Relaxed structures from a DFT study of a vacancy of Si in SiC (F-43m)

They can include metastable forms and reference structures, such as a clean host or a free molecule. Learned potentials proposed many of the starting structures, and made any amorphous part.

A periodic cell (C128Si127, charge -1, net moment 3 μB), relaxed in DD-r2SCAN (15.3% exact exchange):
255
Lattice="-8.6887 8.6887 8.6887 8.6887 -8.6887 8.6887 8.6887 8.6887 -8.6887" pbc="T T T"
Si 8.687 6.516 -6.518
Si 6.516 8.691 -6.517
C 7.601 5.43 -5.431
C 5.431 7.603 -5.431
C 9.771 7.601 -5.433
C 5.434 11.939 -5.423
Si 4.343 4.345 -4.344
Si 8.688 4.343 -4.344
Si 6.516 6.517 -4.344
Si 10.859 6.516 -4.346
Si 4.344 8.69 -4.344
Si 6.516 10.859 -4.342
C 3.258 3.259 -3.257
C 7.601 3.261 -3.255
C 5.429 5.431 -3.257
C 9.772 5.429 -3.259
C 3.259 7.604 -3.259
C 7.603 7.602 -3.257
C 5.431 9.772 -3.255
C 3.258 11.948 -3.258
Si 4.343 2.172 -2.172
Si 8.688 2.172 -2.173
Si 13.033 2.173 -2.171
Si 6.516 4.346 -2.171
Si 10.861 4.345 -2.172
Si 4.341 6.517 -2.171
Si 8.691 6.516 -2.171
Si 2.17 8.688 -2.171
Si 6.516 8.687 -2.171
Si 4.344 10.861 -2.173
Si 2.172 13.033 -2.173
C 3.26 1.083 -1.084
C 7.601 1.085 -1.086
C 1.093 3.251 -1.082
C 5.429 3.259 -1.085
C 9.772 3.257 -1.087
C 14.115 3.254 -1.089
C 3.256 5.431 -1.085
C 7.602 5.431 -1.085
C 11.943 5.427 -1.089
C 1.089 7.606 -1.089
C 5.43 7.602 -1.085
C 3.259 9.776 -1.087
C 1.087 11.949 -1.087
Si -0.001 0.002 0
Si 4.345 -0.001 0
Si 8.687 -0.001 0
Si 13.033 0.002 0
Si 2.173 2.17 0
Si 6.516 2.172 0
Si 10.859 2.17 0
Si 4.341 4.345 0
Si 8.691 4.345 0
Si 2.164 6.516 0
Si 6.516 6.516 0
Si 4.341 8.688 0
Si 2.173 10.862 0
Si -0.001 13.03 0
C 3.258 -1.087 1.087
C 7.601 -1.087 1.087
C 11.947 -1.086 1.085
C 16.29 -1.086 1.086
C 1.087 1.084 1.088
C 5.431 1.085 1.087
C 9.771 1.083 1.085
C 14.119 1.087 1.086
C -1.083 3.254 1.09
C 3.259 3.257 1.088
C 7.603 3.259 1.085
C 11.939 3.251 1.082
C 1.089 5.427 1.09
C 5.43 5.431 1.086
C 9.775 5.431 1.086
C 3.256 7.602 1.086
C 7.602 7.602 1.086
C 1.093 9.782 1.082
C 5.429 9.774 1.086
C -1.087 11.946 1.086
C 3.26 11.95 1.085
C 1.085 14.119 1.085
C -0.995 7.694 1.178
Si 4.344 -2.172 2.175
Si 8.687 -2.172 2.175
Si 13.034 -2.172 2.171
Si 2.172 0 2.173
Si 6.516 -0.001 2.175
Si 10.86 0.001 2.172
Si -0.001 2.173 2.172
Si 4.344 2.172 2.173
Si 8.689 2.172 2.172
Si 13.034 2.178 2.171
Si 2.17 4.345 2.172
Si 6.516 4.346 2.171
Si 10.866 4.345 2.171
Si -0.01 6.51 2.163
Si 4.341 6.516 2.172
Si 8.691 6.517 2.172
Si 2.166 8.688 2.171
Si 6.516 8.687 2.171
Si -0.002 10.855 2.171
Si 4.343 10.861 2.172
Si -2.173 13.03 2.172
Si 2.172 13.032 2.172
C 7.601 -3.258 3.26
C 11.949 -3.257 3.256
C 5.43 -1.087 3.26
C 9.776 -1.085 3.257
C -1.085 1.084 3.26
C 3.258 1.085 3.259
C 7.603 1.087 3.257
C 11.947 1.086 3.258
C 1.087 3.257 3.26
C 5.431 3.261 3.256
C 9.774 3.259 3.258
C -1.083 5.427 3.262
C 3.259 5.429 3.26
C 7.603 5.431 3.258
C 11.939 5.435 3.266
C -3.262 7.606 3.262
C 1.093 7.598 3.266
C 5.429 7.602 3.258
C -1.091 9.782 3.266
C 3.257 9.774 3.258
C 7.601 9.772 3.256
C -3.26 11.949 3.26
C 1.085 11.947 3.258
C 5.428 11.946 3.257
C 3.256 14.118 3.257
Si 4.344 -4.344 4.346
Si 10.862 -2.172 4.343
Si 0 0 4.345
Si 8.688 0 4.346
Si 2.172 2.171 4.345
Si 6.516 2.174 4.343
Si 10.861 2.173 4.344
Si -0.001 4.345 4.343
Si 4.344 4.343 4.345
Si 8.689 4.345 4.345
Si -2.173 6.516 4.337
Si 2.173 6.516 4.346
Si 6.516 6.516 4.345
Si 10.859 6.517 4.346
Si -4.344 8.688 4.343
Si -0.002 8.687 4.339
Si 4.343 8.688 4.345
Si -2.173 10.862 4.346
Si 2.171 10.86 4.344
Si 6.516 10.859 4.343
Si 8.687 -4.343 4.35
Si 6.516 -2.172 4.352
Si 4.345 -0.001 4.35
C 5.426 -3.262 5.427
C 9.782 -3.254 5.423
C 3.25 -1.09 5.423
C 7.605 -1.083 5.427
C 1.086 1.085 5.431
C 5.434 1.094 5.423
C 9.776 1.088 5.429
C -1.085 3.257 5.432
C 3.258 3.258 5.431
C 7.603 3.26 5.429
C -3.258 5.431 5.429
C 1.087 5.429 5.432
C 5.431 5.43 5.431
C 9.772 5.432 5.433
C -5.432 7.604 5.432
C -1.087 7.602 5.429
C 3.26 7.601 5.433
C 7.601 7.603 5.431
C -3.26 9.776 5.432
C 1.085 9.774 5.43
C 5.428 9.773 5.429
C 3.256 11.945 5.429
Si 8.687 -6.511 6.518
Si 6.51 -4.335 6.526
Si 10.855 -4.343 6.518
Si 4.353 -2.179 6.526
Si 8.679 -2.166 6.526
Si 2.177 -0.001 6.518
Si 6.522 -0.009 6.526
Si 0 2.172 6.517
Si 4.345 2.167 6.518
Si 8.688 2.171 6.517
Si -2.173 4.345 6.514
Si 2.172 4.343 6.517
Si 6.516 4.342 6.517
Si -4.344 6.517 6.514
Si -0.001 6.516 6.514
Si 4.345 6.516 6.518
Si 8.687 6.517 6.518
Si -6.517 8.69 6.517
Si -2.173 8.688 6.514
Si 2.172 8.688 6.516
Si 6.516 8.691 6.517
C 7.693 -3.35 7.512
C 5.339 -0.995 7.512
C 7.601 -7.601 7.603
C 1.087 -1.087 7.603
C -1.086 1.085 7.604
C 3.25 1.094 7.607
C 7.605 1.09 7.599
C -3.258 3.259 7.602
C 1.083 3.261 7.604
C 5.43 3.257 7.603
C -5.43 5.431 7.602
C -1.087 5.431 7.603
C 3.258 5.43 7.604
C 7.601 5.43 7.604
C -7.604 7.603 7.604
C -3.258 7.602 7.603
C 1.085 7.602 7.602
C 5.431 7.603 7.604
C 3.256 9.773 7.601
Si 6.516 -6.509 8.689
Si 4.353 -4.335 8.683
Si 8.679 -4.335 8.695
Si 2.179 -2.172 8.689
Si 0.002 -0.001 8.689
Si 4.353 -0.009 8.695
Si 8.679 -0.009 8.683
Si -2.173 2.172 8.689
Si 2.17 2.174 8.689
Si 6.516 2.165 8.689
Si -4.344 4.346 8.689
Si -0.002 4.346 8.689
Si 4.344 4.342 8.689
Si -6.517 6.516 8.689
Si -2.173 6.516 8.689
Si 2.172 6.516 8.689
Si 6.516 6.516 8.689
C 3.254 -1.083 9.778
C 1.084 1.087 9.776
C 5.426 1.09 9.778
C -1.087 3.259 9.776
C 3.256 3.26 9.776
C -3.258 5.431 9.775
C 1.085 5.431 9.776
C 5.431 5.43 9.774
C 5.339 -3.35 9.866
Si 6.522 -4.335 10.852
Si 4.353 -2.166 10.852
Si 2.173 0 10.861
Si 6.51 -0.009 10.852
Si -0.001 2.172 10.862
Si 4.344 2.171 10.861
Si -2.173 4.345 10.864
Si 2.172 4.345 10.862
C 1.084 -1.085 11.949
C 3.256 1.088 11.949
C 1.085 3.259 11.947
Si 4.345 -4.343 13.028
Si -0.001 0.001 13.033
Si 2.171 2.173 13.034
C 1.085 1.086 14.12
C -1.091 3.251 14.112

A periodic cell (C128Si127, charge +1, net moment 1 μB), relaxed in r2SCAN:
255
Lattice="-8.7134 8.7134 8.7134 8.7134 -8.7134 8.7134 8.7134 8.7134 -8.7134" pbc="T T T"
C 7.623 7.626 -7.623
Si 8.709 6.538 -6.53
Si 6.532 8.713 -6.534
C 7.623 5.447 -5.444
C 5.445 7.625 -5.445
Si 4.357 4.358 -4.357
Si 8.715 4.36 -4.358
Si 6.534 6.536 -4.355
Si 4.355 8.711 -4.357
Si 8.711 8.713 -4.353
Si 6.532 10.888 -4.354
C 3.268 3.268 -3.267
C 7.625 3.271 -3.269
C 11.981 3.268 -3.267
C 5.445 5.446 -3.267
C 9.803 5.447 -3.267
C 3.267 7.625 -3.267
C 7.623 7.625 -3.266
C 5.444 9.803 -3.266
Si 4.356 2.183 -2.179
Si 13.07 2.178 -2.179
Si 2.178 4.358 -2.177
Si 6.535 4.359 -2.179
Si 10.893 4.358 -2.181
Si 4.356 6.535 -2.178
Si 8.713 6.535 -2.178
Si 2.178 8.713 -2.178
Si 6.535 8.712 -2.176
Si 4.356 10.888 -2.177
C 3.263 1.097 -1.086
C 7.631 1.098 -1.085
C 11.98 1.088 -1.09
C 1.087 3.27 -1.088
C 5.444 3.268 -1.089
C 9.802 3.269 -1.089
C 3.267 5.446 -1.088
C 7.623 5.446 -1.09
C 1.089 7.625 -1.089
C 5.445 7.625 -1.089
C 3.268 9.803 -1.089
C 7.625 9.8 -1.086
C 5.449 11.972 -1.082
C 3.167 14.041 -0.971
Si -0.005 0.003 0.003
Si 4.322 0.012 0.012
Si 2.171 2.187 0.005
Si 6.532 2.183 -0.002
Si 10.89 2.177 -0.004
Si 15.246 2.179 -0.001
Si 4.355 4.359 0.001
Si 8.711 4.358 -0.003
Si 2.179 6.538 -0.001
Si 6.534 6.535 0
Si 0.001 8.716 -0.002
Si 4.357 8.713 0.001
Si 2.179 10.891 0.001
Si 6.54 10.883 0.008
Si 0 13.071 0
C 3.263 -1.086 1.097
C 7.631 -1.085 1.098
C 11.98 -1.09 1.089
C 1.087 1.092 1.092
C 5.45 1.097 1.098
C 9.802 1.089 1.089
C 14.159 1.089 1.089
C -1.09 3.268 1.089
C 3.265 3.271 1.091
C 7.623 3.268 1.089
C 11.978 3.266 1.087
C 1.089 5.447 1.089
C 5.445 5.446 1.09
C 9.8 5.445 1.087
C 3.268 7.625 1.09
C 7.623 7.623 1.089
C 1.09 9.803 1.089
C 5.447 9.799 1.093
C -1.089 11.983 1.088
C 3.269 11.969 1.102
C 1.084 14.159 1.097
Si 4.356 -2.179 2.183
Si 13.07 -2.179 2.178
Si 2.171 0.005 2.187
Si 6.532 -0.002 2.183
Si 10.89 -0.004 2.177
Si -0.004 2.181 2.182
Si 4.346 2.186 2.186
Si 8.709 2.176 2.176
Si 13.059 2.172 2.172
Si 2.177 4.361 2.181
Si 6.532 4.358 2.178
Si 10.884 4.353 2.171
Si 0.005 6.545 2.172
Si 4.357 6.536 2.179
Si 8.709 6.532 2.175
Si 2.181 8.716 2.178
Si 6.536 8.711 2.181
Si 0.003 10.896 2.175
Si 4.36 10.884 2.187
Si -2.177 13.073 2.177
Si 2.179 13.07 2.18
C 3.268 -3.267 3.268
C 7.625 -3.27 3.271
C 11.981 -3.267 3.268
C 1.087 -1.088 3.271
C 5.444 -1.09 3.268
C 9.802 -1.089 3.269
C -1.09 1.089 3.269
C 3.265 1.091 3.271
C 7.623 1.089 3.269
C 11.978 1.087 3.267
C 1.088 3.269 3.269
C 5.446 3.269 3.269
C 9.8 3.266 3.266
C 14.163 3.26 3.26
C -1.082 5.443 3.26
C 3.266 5.447 3.269
C 7.623 5.445 3.267
C 11.977 5.443 3.261
C 1.091 7.626 3.267
C 5.446 7.623 3.27
C 9.797 7.625 3.261
C -1.087 9.806 3.265
C 3.268 9.799 3.272
C -3.266 11.985 3.265
C 1.09 11.982 3.268
Si 13.035 4.346 4.346
Si -2.172 6.568 4.343
Si -4.341 8.728 4.343
Si 0.007 8.722 4.349
Si -2.174 10.901 4.35
Si 4.357 -4.357 4.358
Si 8.715 -4.358 4.36
Si 2.178 -2.178 4.358
Si 6.535 -2.179 4.359
Si 10.893 -2.181 4.359
Si 4.355 0.001 4.36
Si 8.711 -0.003 4.358
Si 2.177 2.18 4.361
Si 6.532 2.178 4.358
Si 10.884 2.171 4.353
Si 0.001 4.359 4.359
Si 4.354 4.359 4.359
Si 8.709 4.354 4.354
Si 2.179 6.537 4.357
Si 6.535 6.535 4.358
Si 10.887 6.52 4.351
Si 4.358 8.712 4.359
Si 2.181 10.893 4.355
C -3.136 5.314 5.314
C 7.623 -5.445 5.448
C 5.445 -3.267 5.446
C 9.803 -3.268 5.447
C 3.267 -1.089 5.446
C 7.623 -1.09 5.446
C 1.089 1.089 5.447
C 5.445 1.089 5.446
C 9.8 1.087 5.445
C -1.082 3.26 5.443
C 3.266 3.269 5.448
C 7.623 3.267 5.445
C 11.977 3.26 5.443
C 1.087 5.447 5.447
C 5.447 5.446 5.447
C 9.802 5.444 5.444
C -1.084 7.629 5.442
C 3.267 7.624 5.447
C 7.626 7.624 5.447
C -3.265 9.812 5.44
C 1.091 9.804 5.445
C 5.446 9.801 5.448
Si 8.709 -6.53 6.538
Si 6.534 -4.355 6.536
Si 4.356 -2.178 6.536
Si 8.713 -2.178 6.536
Si 2.179 -0.001 6.539
Si 6.534 -0.001 6.535
Si 0.005 2.171 6.546
Si 4.357 2.179 6.537
Si 8.709 2.174 6.533
Si 2.179 4.357 6.537
Si 6.535 4.358 6.536
Si 10.887 4.351 6.52
Si 0.002 6.535 6.536
Si 4.355 6.535 6.536
Si 8.714 6.535 6.536
Si -2.172 8.728 6.503
Si 2.179 8.714 6.534
Si 6.535 8.713 6.536
Si 0.005 10.899 6.526
Si -2.172 4.343 6.568
Si -6.54 8.72 6.551
C 7.623 -7.623 7.626
C 5.445 -5.446 7.625
C 3.267 -3.267 7.625
C 7.623 -3.266 7.625
C 1.089 -1.09 7.625
C 5.445 -1.089 7.625
C 3.268 1.09 7.625
C 7.623 1.089 7.624
C 1.091 3.267 7.627
C 5.446 3.269 7.623
C 9.797 3.261 7.625
C -1.084 5.442 7.629
C 3.267 5.447 7.624
C 7.626 5.447 7.624
C -7.625 7.627 7.627
C 1.087 7.624 7.624
C 5.447 7.624 7.625
C -3.136 7.757 7.757
Si 4.355 -4.357 8.712
Si 8.711 -4.353 8.713
Si 2.178 -2.178 8.713
Si 6.535 -2.177 8.712
Si 0.001 -0.003 8.716
Si 4.357 0.001 8.713
Si 2.181 2.177 8.716
Si 6.536 2.181 8.711
Si -4.341 4.342 8.729
Si 0.007 4.349 8.722
Si 4.358 4.359 8.712
Si -2.172 6.503 8.728
Si 2.179 6.534 8.714
Si 6.535 6.535 8.713
Si -6.54 6.551 8.72
Si 0.001 8.712 8.712
Si 4.354 8.712 8.712
C 5.444 -3.266 9.803
C 3.268 -1.089 9.803
C 7.625 -1.086 9.8
C 1.09 1.089 9.803
C 5.447 1.093 9.799
C -1.087 3.264 9.807
C 3.268 3.272 9.799
C -3.265 5.439 9.812
C 1.091 5.444 9.804
C 5.446 5.448 9.802
Si 6.532 -4.354 10.888
Si 4.356 -2.177 10.888
Si 2.179 0.001 10.892
Si 6.54 0.008 10.883
Si 0.003 2.175 10.896
Si 4.36 2.187 10.884
Si -2.174 4.349 10.902
Si 2.181 4.355 10.894
Si 0.005 6.525 10.9
C 5.449 -1.082 11.972
C -1.089 1.088 11.983
C 3.269 1.102 11.969
C -3.266 3.265 11.985
C 1.09 3.268 11.982
Si 0 0 13.071
Si -2.177 2.176 13.074
Si 2.179 2.179 13.07
C 3.167 -0.971 14.042
C 1.084 1.097 14.16

A periodic cell (C128Si127), relaxed in r2SCAN:
255
Lattice="-8.7134 8.7134 8.7134 8.7134 -8.7134 8.7134 8.7134 8.7134 -8.7134" pbc="T T T"
C 7.623 7.625 -7.624
Si 8.71 6.538 -6.531
C 7.622 5.447 -5.444
C 5.444 7.624 -5.446
C 7.622 9.802 -5.445
Si 4.356 4.357 -4.357
Si 8.713 4.358 -4.357
Si 6.533 6.536 -4.355
Si 6.532 10.891 -4.357
C 3.267 3.268 -3.267
C 7.624 3.27 -3.269
C 11.98 3.267 -3.267
C 5.444 5.446 -3.267
C 9.802 5.447 -3.267
C 3.267 7.624 -3.267
C 7.622 7.624 -3.266
C 5.444 9.802 -3.267
Si 4.356 2.179 -2.178
Si 8.715 2.182 -2.181
Si 13.069 2.177 -2.178
Si 2.178 4.357 -2.177
Si 6.533 4.357 -2.178
Si 10.892 4.357 -2.179
Si 4.356 6.535 -2.178
Si 8.712 6.535 -2.178
Si 2.178 8.713 -2.178
Si 6.533 8.713 -2.177
Si 4.356 10.891 -2.178
C 3.263 1.097 -1.083
C 7.628 1.097 -1.089
C 1.087 3.27 -1.087
C 5.444 3.268 -1.089
C 9.803 3.269 -1.09
C 14.158 3.267 -1.089
C 3.267 5.446 -1.089
C 7.622 5.446 -1.089
C 1.089 7.624 -1.09
C 5.444 7.624 -1.089
C 3.267 9.802 -1.089
C 7.624 9.8 -1.087
C 5.448 11.973 -1.083
C 3.162 14.04 -0.97
Si -0.002 0.002 0.003
Si 4.338 0.012 0.012
Si 8.709 -0.001 0
Si 2.174 2.184 0.004
Si 6.532 2.179 0.001
Si 10.889 2.177 -0.002
Si 15.247 2.178 0
Si -0.002 4.358 0.001
Si 4.355 4.357 0.001
Si 8.711 4.356 -0.001
Si 13.068 4.356 0
Si 2.178 6.536 0
Si 6.533 6.534 0
Si 0 8.714 -0.001
Si 4.356 8.713 0.001
Si 8.713 8.712 0.001
Si 2.179 10.891 0.001
Si 6.537 10.886 0.004
Si 0.002 13.071 0
C 3.263 -1.084 1.097
C 7.628 -1.09 1.098
C 1.087 1.092 1.092
C 5.443 1.102 1.102
C 9.8 1.088 1.088
C 14.158 1.085 1.085
C 3.265 3.271 1.092
C 7.622 3.268 1.09
C 11.978 3.265 1.086
C 1.089 5.447 1.088
C 5.444 5.446 1.09
C 9.8 5.444 1.087
C 3.267 7.624 1.09
C 7.622 7.623 1.088
C 1.089 9.802 1.089
C 5.446 9.799 1.092
C -1.089 11.982 1.088
C 3.268 11.968 1.102
C 1.083 14.16 1.098
Si 4.356 -2.178 2.179
Si 8.715 -2.181 2.183
Si 13.069 -2.178 2.178
Si 2.174 0.004 2.184
Si 6.532 0.001 2.179
Si 10.889 -0.002 2.177
Si 15.247 0 2.178
Si -0.003 2.18 2.18
Si 4.353 2.186 2.186
Si 8.71 2.177 2.177
Si 13.066 2.171 2.171
Si 2.176 4.359 2.181
Si 6.533 4.357 2.179
Si 10.888 4.353 2.173
Si 0.001 6.538 2.175
Si 4.356 6.535 2.18
Si 8.71 6.532 2.175
Si 2.178 8.713 2.179
Si 6.535 8.711 2.181
Si 0.001 10.893 2.177
Si 4.358 10.884 2.186
Si -2.178 13.072 2.177
Si 2.179 13.069 2.179
C 3.267 -3.268 3.268
C 7.624 -3.269 3.271
C 11.98 -3.268 3.267
C 1.087 -1.088 3.271
C 5.444 -1.089 3.268
C 9.803 -1.09 3.269
C 3.265 1.092 3.271
C 7.622 1.089 3.269
C 11.978 1.086 3.265
C 1.087 3.269 3.269
C 5.444 3.272 3.272
C 9.8 3.265 3.265
C 14.156 3.255 3.255
C -1.085 5.446 3.26
C 3.265 5.447 3.27
C 7.623 5.445 3.268
C 11.977 5.44 3.26
C 1.088 7.625 3.268
C 5.446 7.623 3.27
C 9.796 7.624 3.26
C -1.089 9.805 3.265
C 3.267 9.798 3.272
C 1.089 11.981 3.269
C 5.446 11.978 3.271
Si 13.052 4.345 4.346
Si -4.341 8.725 4.346
Si 4.356 -4.357 4.357
Si 8.713 -4.357 4.359
Si 2.178 -2.178 4.357
Si 6.533 -2.179 4.357
Si 10.892 -2.179 4.358
Si -0.002 0 4.359
Si 4.355 0.001 4.358
Si 8.711 -0.002 4.357
Si 13.068 0 4.356
Si 2.176 2.18 4.359
Si 6.533 2.179 4.357
Si 10.888 2.173 4.353
Si -0.004 4.358 4.358
Si 4.355 4.36 4.36
Si 8.712 4.354 4.355
Si 2.175 6.536 4.358
Si 6.536 6.535 4.358
Si 10.891 6.519 4.351
Si -2.18 6.551 4.351
Si -0.001 8.716 4.355
Si 4.356 8.711 4.36
Si -2.177 10.897 4.353
Si 2.178 10.891 4.357
C -3.164 5.327 5.327
C 7.622 -5.444 5.448
C 5.444 -3.268 5.446
C 9.802 -3.268 5.447
C 3.267 -1.089 5.446
C 7.622 -1.09 5.446
C 1.089 1.088 5.448
C 5.444 1.09 5.446
C 9.8 1.086 5.445
C -1.085 3.259 5.447
C 3.265 3.269 5.448
C 7.623 3.267 5.445
C 11.977 3.26 5.441
C 1.084 5.447 5.447
C 5.446 5.447 5.448
C 9.803 5.443 5.443
C -1.092 7.627 5.443
C 3.265 7.623 5.448
C 7.627 7.623 5.447
C -3.266 9.81 5.441
C 1.088 9.803 5.445
C 5.446 9.801 5.448
Si 8.71 -6.531 6.538
Si 6.533 -4.356 6.536
Si 4.356 -2.178 6.536
Si 8.712 -2.178 6.536
Si 2.178 -0.001 6.536
Si 6.533 -0.001 6.535
Si 0.001 2.174 6.538
Si 4.356 2.18 6.536
Si 8.71 2.174 6.533
Si 2.175 4.358 6.536
Si 6.536 4.358 6.535
Si 10.891 4.35 6.519
Si -0.007 6.535 6.535
Si 4.356 6.535 6.536
Si 8.718 6.535 6.536
Si -2.18 8.72 6.519
Si 2.175 8.712 6.535
Si 6.536 8.712 6.536
Si -2.18 4.35 6.552
Si -6.536 8.72 6.552
C 7.623 -7.624 7.626
C 3.267 -3.267 7.625
C 7.622 -3.267 7.625
C 1.089 -1.09 7.625
C 5.444 -1.089 7.625
C 3.267 1.09 7.625
C 7.622 1.088 7.623
C 1.088 3.267 7.626
C 5.446 3.269 7.623
C 9.796 3.26 7.624
C -1.092 5.443 7.628
C 3.265 5.447 7.623
C 7.627 5.447 7.624
C -7.624 7.627 7.628
C 1.084 7.623 7.624
C 5.446 7.623 7.623
C 3.265 9.801 7.623
C -3.164 7.743 7.744
Si 2.178 -2.179 8.714
Si 6.533 -2.178 8.714
Si 4.356 0.001 8.714
Si 2.178 2.179 8.714
Si 6.535 2.18 8.712
Si -4.341 4.345 8.726
Si -0.001 4.354 8.716
Si 4.356 4.36 8.711
Si -2.18 6.519 8.72
Si 2.175 6.535 8.713
Si 6.536 6.535 8.713
Si -6.536 6.551 8.72
Si 4.355 8.711 8.711
C 7.622 -5.446 9.802
C 5.444 -3.267 9.803
C 3.267 -1.089 9.803
C 7.624 -1.088 9.8
C 1.089 1.089 9.802
C 5.446 1.092 9.8
C -1.089 3.265 9.806
C 3.267 3.272 9.799
C -3.266 5.44 9.811
C 1.088 5.445 9.803
C 5.446 5.447 9.801
C 3.265 7.623 9.801
Si 6.532 -4.357 10.892
Si 4.356 -2.178 10.892
Si 2.179 0.001 10.892
Si 6.537 0.004 10.887
Si 0.001 2.177 10.894
Si 4.358 2.186 10.885
Si -2.177 4.353 10.898
Si 2.178 4.357 10.892
C 5.448 -1.084 11.974
C -1.089 1.088 11.983
C 3.268 1.102 11.969
C 1.089 3.268 11.982
C 5.446 3.271 11.979
Si 0.002 -0.001 13.071
Si -2.178 2.177 13.073
Si 2.179 2.179 13.07
C 3.162 -0.97 14.041
C 1.083 1.097 14.16
